Relaxed structures from a DFT study of In on Hf's site next to a vacancy of O in HfO2 (P21/c); on the O site with 3 Hf at 2.04 to 2.14 Å

They can include metastable forms, forms that only their symmetry keeps from distorting, and reference structures, such as a clean host or a free molecule. Many lattices were held, and may come from another functional. Learned potentials proposed many of the starting structures, and made any amorphous part.

A supercell with the defect (47 Hf, 1 In and 95 O atoms, charge -1), relaxed in r2SCAN:
143
Lattice="-4.2489 10.3633 -5.2169 4.2489 10.3633 5.2169 11.0918 -5.1816 -5.2374" pbc="T T T"
Hf 7.701 5.347 -8.916
O 6.17 6.516 -7.958
O 6.678 3.858 -7.746
O 6.655 9.029 -7.734
O 8.487 6.06 -7.063
O 8.474 0.862 -7.032
O 3.372 6.048 -7.027
O 8.487 11.246 -7.035
Hf 5.081 4.966 -6.751
Hf 5.075 10.164 -6.759
Hf 7.308 2.374 -6.312
Hf 2.192 7.567 -6.312
Hf 7.301 7.564 -6.313
O 3.921 3.447 -6.05
O 9.03 3.456 -6.062
O 9.048 -1.728 -6.043
O -1.197 8.636 -6.028
O 3.92 8.641 -6.041
O 9.024 8.632 -6.036
O 10.848 1.259 -5.359
O 10.973 -3.928 -5.318
O 5.737 1.253 -5.335
O 0.627 6.441 -5.337
O 5.734 6.436 -5.344
O 10.839 6.44 -5.329
O 0.654 11.557 -5.343
O 5.746 11.615 -5.344
O 10.857 11.612 -5.348
O 6.232 3.926 -5.143
O 1.121 9.082 -5.102
O 6.228 9.106 -5.116
O 8.052 1.723 -4.431
O 2.941 6.917 -4.423
O 8.047 6.897 -4.432
O 2.956 12.085 -4.422
O 8.05 12.082 -4.426
Hf 9.778 2.805 -4.152
Hf 4.658 13.176 -4.151
Hf 9.765 13.154 -4.161
Hf 9.786 -2.359 -4.147
Hf 4.656 2.812 -4.142
Hf -0.453 7.991 -4.138
Hf 4.656 7.998 -4.133
Hf 9.767 7.984 -4.136
In -1.117 12.707 -4.104
Hf 6.864 0.224 -3.692
Hf 12.027 0.213 -3.705
Hf 1.776 5.409 -3.712
Hf 6.866 5.392 -3.708
Hf 11.995 5.407 -3.711
Hf 1.746 10.617 -3.706
Hf 6.871 10.576 -3.702
Hf 11.974 10.58 -3.717
Hf 6.879 15.76 -3.711
O 3.499 4.344 -3.465
O -1.619 9.552 -3.456
O 8.593 -0.87 -3.439
O 8.602 4.317 -3.443
O 3.474 9.499 -3.426
O 8.592 9.493 -3.419
O 3.495 14.682 -3.433
O 8.608 14.676 -3.433
O 5.285 1.336 -2.73
O 10.417 1.339 -2.74
O 0.184 6.515 -2.732
O 5.312 6.519 -2.729
O 10.433 6.521 -2.723
O 0.211 11.677 -2.661
O 5.314 11.704 -2.734
O 10.412 11.707 -2.729
O 5.319 16.883 -2.735
O 5.796 3.837 -2.557
O 5.787 -1.332 -2.502
O 0.657 3.864 -2.54
O 10.913 3.85 -2.516
O 0.667 9.023 -2.498
O 5.791 9.031 -2.503
O 10.904 9.035 -2.492
O 5.81 14.214 -2.514
O 0.78 14.309 -2.382
O 2.475 0.848 -1.766
O 7.611 0.873 -1.819
O 2.5 6.057 -1.812
O 7.625 6.051 -1.823
O 12.755 6.064 -1.812
O 7.616 11.229 -1.803
O 2.525 11.263 -1.819
O 2.536 16.441 -1.813
Hf 4.23 -0.218 -1.518
Hf 4.231 4.93 -1.504
Hf -0.894 4.984 -1.531
Hf 9.335 4.955 -1.537
Hf 9.332 10.14 -1.521
Hf -0.865 10.161 -1.51
Hf 4.214 10.155 -1.536
Hf -0.869 15.301 -1.549
Hf 4.222 15.339 -1.547
Hf 1.312 2.424 -1.19
Hf 6.388 2.403 -1.056
Hf 11.553 2.37 -1.112
Hf 6.427 7.536 -1.085
Hf 1.333 7.554 -1.095
Hf 11.557 7.559 -1.093
Hf 6.435 12.744 -1.098
Hf 1.313 12.767 -1.112
Hf 1.34 17.9 -1.103
O 3.013 3.447 -0.945
O 8.188 3.437 -0.837
O 13.276 3.465 -0.828
O 8.154 8.633 -0.817
O 3.037 8.662 -0.808
O 3.066 13.826 -0.816
O 9.995 6.435 -0.122
O 4.829 6.463 -0.118
O 4.874 11.622 -0.123
O 5.475 3.997 -0.005
O 0.274 3.919 0.099
O 10.49 3.928 0.096
O 0.249 9.117 0.115
O 5.361 9.113 0.108
O 10.469 9.099 0.111
O 5.374 14.295 0.094
O 0.24 19.459 0.111
O 0.231 14.273 0.152
O 2.061 6.93 0.806
O 7.169 6.883 0.793
O 12.327 6.895 0.789
O 2.071 12.088 0.798
O 7.172 12.099 0.816
O 2.065 17.278 0.817
Hf 3.799 7.986 1.084
Hf 8.877 7.973 1.075
Hf 3.779 13.181 1.053
Hf 5.949 5.317 1.498
Hf 6.008 10.575 1.515
O 2.625 4.339 1.817
O 2.623 9.503 1.812
O 7.725 9.501 1.787
O 2.601 14.682 1.794
O 4.437 6.534 2.495
O 4.429 11.707 2.477
O 4.934 9.037 2.721
Hf 3.373 10.144 3.695
